Relaxed structures: P63/mmc NbSe2(0001) on Fm-3m Co2MnSi(111)

4 cells of NbSe2(0001) on 3 of Co2MnSi(111), with [2-1-10] along [1-21]; the film is strained by −1.6% and −1.6% in the plane and +1.0% along its normal. The learned potential PET-MAD placed the film on the substrate, for up to three pairs of terminations. DFT then relaxed up to 6 Å on each side of the interface, with the rest of the substrate held and the rest of the film rigid, and the same atoms of each slab alone.

The interface (24 Co, 12 Mn, 8 Nb, 16 Se and 12 Si atoms), relaxed in r2SCAN+rVV10:
72
Lattice="0 6.8255 0 -5.9111 -3.4128 0 0 0 38.4" pbc="T T F"
Co -3.941 0 7.385
Co 0 0 7.385
Co -1.97 3.413 7.385
Si -3.941 -2.275 8.189
Si -1.97 1.138 8.189
Si 0 4.55 8.189
Co -1.97 -1.138 8.993
Co -3.941 2.275 8.993
Co 0 2.275 8.993
Mn -3.941 0 9.798
Mn 0 0 9.798
Mn -1.97 3.413 9.798
Co -3.941 -2.275 10.602
Co -1.97 1.138 10.602
Co 0 4.55 10.602
Si -1.97 -1.138 11.407
Si -3.941 2.275 11.407
Si 0 2.275 11.407
Co -3.941 0 12.211
Co 0 0 12.211
Co -1.97 3.413 12.211
Mn -3.941 -2.275 13.015
Mn -1.97 1.138 13.015
Mn 0 4.55 13.015
Co -1.97 -1.138 13.82
Co -3.941 2.275 13.82
Co 0 2.275 13.82
Si -3.939 -0.001 14.627
Si -0.003 -0.001 14.625
Si -1.971 3.416 14.627
Co -5.909 1.14 15.439
Co -1.972 1.138 15.437
Co -3.941 4.548 15.438
Mn -1.973 -1.137 16.241
Mn -3.94 2.275 16.209
Mn -0.002 2.276 16.188
Co -0.01 -0.004 17.044
Co -3.936 -0.004 17.05
Co -1.972 3.424 17.05
Si -1.975 1.137 17.872
Si -3.941 4.55 17.872
Si -0.001 4.556 17.875
Co -3.941 2.278 18.477
Co -0.003 2.275 18.453
Co -1.975 -1.134 18.622
Mn -4.032 -0.069 19.512
Mn -0.019 0.101 19.495
Mn -1.863 3.387 19.51
Se -2.009 -1.133 21.191
Se -4.927 -2.834 21.629
Se -4.999 0.605 21.621
Se -2.039 2.231 21.621
Nb -3.875 -1.106 23.2
Nb -1.062 0.463 23.203
Nb -1.111 4.063 23.197
Nb -3.988 2.276 23.301
Se -4.98 -2.795 24.878
Se -2.014 -1.136 24.942
Se -5.007 0.539 24.878
Se -1.973 2.264 24.878
Se -2.998 0.578 27.936
Se -0.042 2.284 27.936
Se -2.998 3.99 27.936
Se -0.042 5.697 27.936
Nb -3.983 -1.13 29.604
Nb -1.028 0.577 29.604
Nb -3.983 2.283 29.604
Nb -1.028 3.99 29.604
Se -2.999 0.578 31.294
Se -0.044 2.284 31.294
Se -2.999 3.991 31.294
Se -0.044 5.697 31.294

The strained slab of P63/mmc NbSe2(0001) alone (8 Nb and 16 Se atoms), relaxed in r2SCAN+rVV10:
24
Lattice="0 6.8255 0 -5.9111 -3.4128 0 0 0 23.04" pbc="T T F"
Se -4.977 0.554 6.649
Se -4.977 -2.86 6.652
Se -2.022 -1.153 6.656
Se -2.023 2.259 6.651
Nb -4 -1.155 8.34
Nb -1.038 0.553 8.34
Nb -3.994 2.253 8.34
Nb -1.035 3.957 8.339
Se -4.976 -2.859 10.011
Se -2.02 -1.152 10.007
Se -4.976 0.556 10.014
Se -2.021 2.262 10.012
Se -3.003 0.571 12.991
Se -0.048 2.277 12.991
Se -3.003 3.984 12.991
Se -0.048 5.69 12.991
Nb -3.989 -1.136 14.659
Nb -1.033 0.57 14.659
Nb -3.989 2.277 14.659
Nb -1.033 3.983 14.659
Se -3.005 0.571 16.349
Se -0.049 2.278 16.349
Se -3.005 3.984 16.349
Se -0.049 5.691 16.349

The interface (24 Co, 12 Mn, 8 Nb, 16 Se and 12 Si atoms), relaxed in r2SCAN+rVV10:
72
Lattice="0 6.8255 0 -5.9111 -3.4128 0 0 0 38.4" pbc="T T F"
Si -3.941 -2.275 7.454
Si -1.97 1.138 7.454
Si 0 4.55 7.454
Co -1.97 -1.138 8.258
Co -3.941 2.275 8.258
Co 0 2.275 8.258
Mn -3.941 0 9.062
Mn 0 0 9.062
Mn -1.97 3.413 9.062
Co -3.941 -2.275 9.867
Co -1.97 1.138 9.867
Co 0 4.55 9.867
Si -1.97 -1.138 10.671
Si -3.941 2.275 10.671
Si 0 2.275 10.671
Co -3.941 0 11.476
Co 0 0 11.476
Co -1.97 3.413 11.476
Mn -3.941 -2.275 12.28
Mn -1.97 1.138 12.28
Mn 0 4.55 12.28
Co -1.97 -1.138 13.084
Co -3.941 2.275 13.084
Co 0 2.275 13.084
Si -3.941 0 13.889
Si 0 0 13.889
Si -1.97 3.413 13.889
Co -5.91 1.138 14.7
Co -1.97 1.138 14.671
Co -3.94 4.55 14.705
Mn -1.97 -1.136 15.496
Mn -3.941 2.276 15.496
Mn -0.001 2.274 15.495
Co -3.955 -0.012 16.288
Co -5.897 3.408 16.294
Co -1.972 3.43 16.286
Si -1.971 1.138 16.991
Si -5.907 1.141 17.144
Si -3.938 4.545 17.187
Co -1.962 -1.106 17.876
Co -3.914 2.254 17.877
Co -0.026 2.262 17.872
Mn -3.985 -0.055 18.698
Mn -5.865 3.407 18.724
Mn -1.968 3.472 18.695
Co -2.003 1.152 19.223
Co -5.894 1.134 19.524
Co -3.912 4.533 19.687
Se -4.826 -0.533 21.156
Se -4.907 2.804 21.164
Se -1.877 4.461 21.159
Se -1.858 1.093 21.413
Nb -3.87 4.525 22.895
Nb -3.88 1.122 22.958
Nb -0.871 2.835 22.963
Nb -0.907 6.171 22.968
Se -4.819 -0.616 24.602
Se -1.885 1.101 24.616
Se -4.839 2.841 24.598
Se -1.929 4.498 24.604
Se -5.827 -2.308 27.647
Se -2.872 -0.602 27.647
Se -5.827 1.104 27.647
Se -2.872 2.811 27.647
Nb -3.857 1.103 29.315
Nb -0.902 2.81 29.315
Nb -3.857 4.516 29.315
Nb -0.902 6.223 29.315
Se -5.829 -2.308 31.005
Se -2.873 -0.602 31.005
Se -5.829 1.105 31.005
Se -2.873 2.811 31.005

The interface (24 Co, 12 Mn, 8 Nb, 16 Se and 12 Si atoms), relaxed in r2SCAN+rVV10:
72
Lattice="0 6.8255 0 -5.9111 -3.4128 0 0 0 38.4" pbc="T T F"
Co -3.941 -2.275 7.213
Co -1.97 1.138 7.213
Co 0 4.55 7.213
Mn -1.97 -1.138 8.018
Mn -3.941 2.275 8.018
Mn 0 2.275 8.018
Co -3.941 0 8.822
Co 0 0 8.822
Co -1.97 3.413 8.822
Si -3.941 -2.275 9.627
Si -1.97 1.138 9.627
Si 0 4.55 9.627
Co -1.97 -1.138 10.431
Co -3.941 2.275 10.431
Co 0 2.275 10.431
Mn -3.941 0 11.235
Mn 0 0 11.235
Mn -1.97 3.413 11.235
Co -3.941 -2.275 12.04
Co -1.97 1.138 12.04
Co 0 4.55 12.04
Si -1.97 -1.138 12.844
Si -3.941 2.275 12.844
Si 0 2.275 12.844
Co -3.941 0 13.649
Co 0 0 13.649
Co -1.97 3.413 13.649
Mn -3.942 -2.272 14.441
Mn -5.905 1.141 14.437
Mn -1.968 1.135 14.442
Co -3.924 2.288 15.289
Co -0.012 2.285 15.287
Co -1.965 5.674 15.288
Si -5.906 -3.408 16.027
Si -3.935 0.004 16.008
Si -1.966 3.417 16.079
Co -3.949 -2.261 16.817
Co -1.961 1.126 16.816
Co -5.89 1.152 16.807
Mn -3.848 2.334 17.834
Mn -0.071 2.325 17.826
Mn -1.959 5.604 17.827
Co -5.899 -3.406 18.327
Co -3.928 0.01 18.271
Co -1.957 3.423 18.897
Si -4.067 -2.163 19.103
Si -1.973 0.976 19.104
Si -5.757 1.209 19.074
Se -4.777 -1.706 21.45
Se -1.899 0.083 21.445
Se -4.875 1.699 21.377
Se -1.895 3.445 21.37
Nb -3.891 0.08 23.116
Nb -0.889 1.752 23.086
Nb -3.879 3.37 23.087
Nb -0.85 5.143 23.079
Se -1.88 0.031 24.744
Se -1.891 3.444 24.732
Se -4.826 -1.695 24.751
Se -4.862 1.731 24.818
Se -5.783 0.038 27.806
Se -2.827 1.745 27.806
Se -5.783 3.451 27.806
Se -2.827 5.157 27.806
Nb -3.813 0.037 29.474
Nb -0.857 1.744 29.474
Nb -3.813 3.45 29.474
Nb -0.857 5.157 29.474
Se -5.784 0.039 31.164
Se -2.829 1.745 31.164
Se -5.784 3.451 31.164
Se -2.829 5.158 31.164
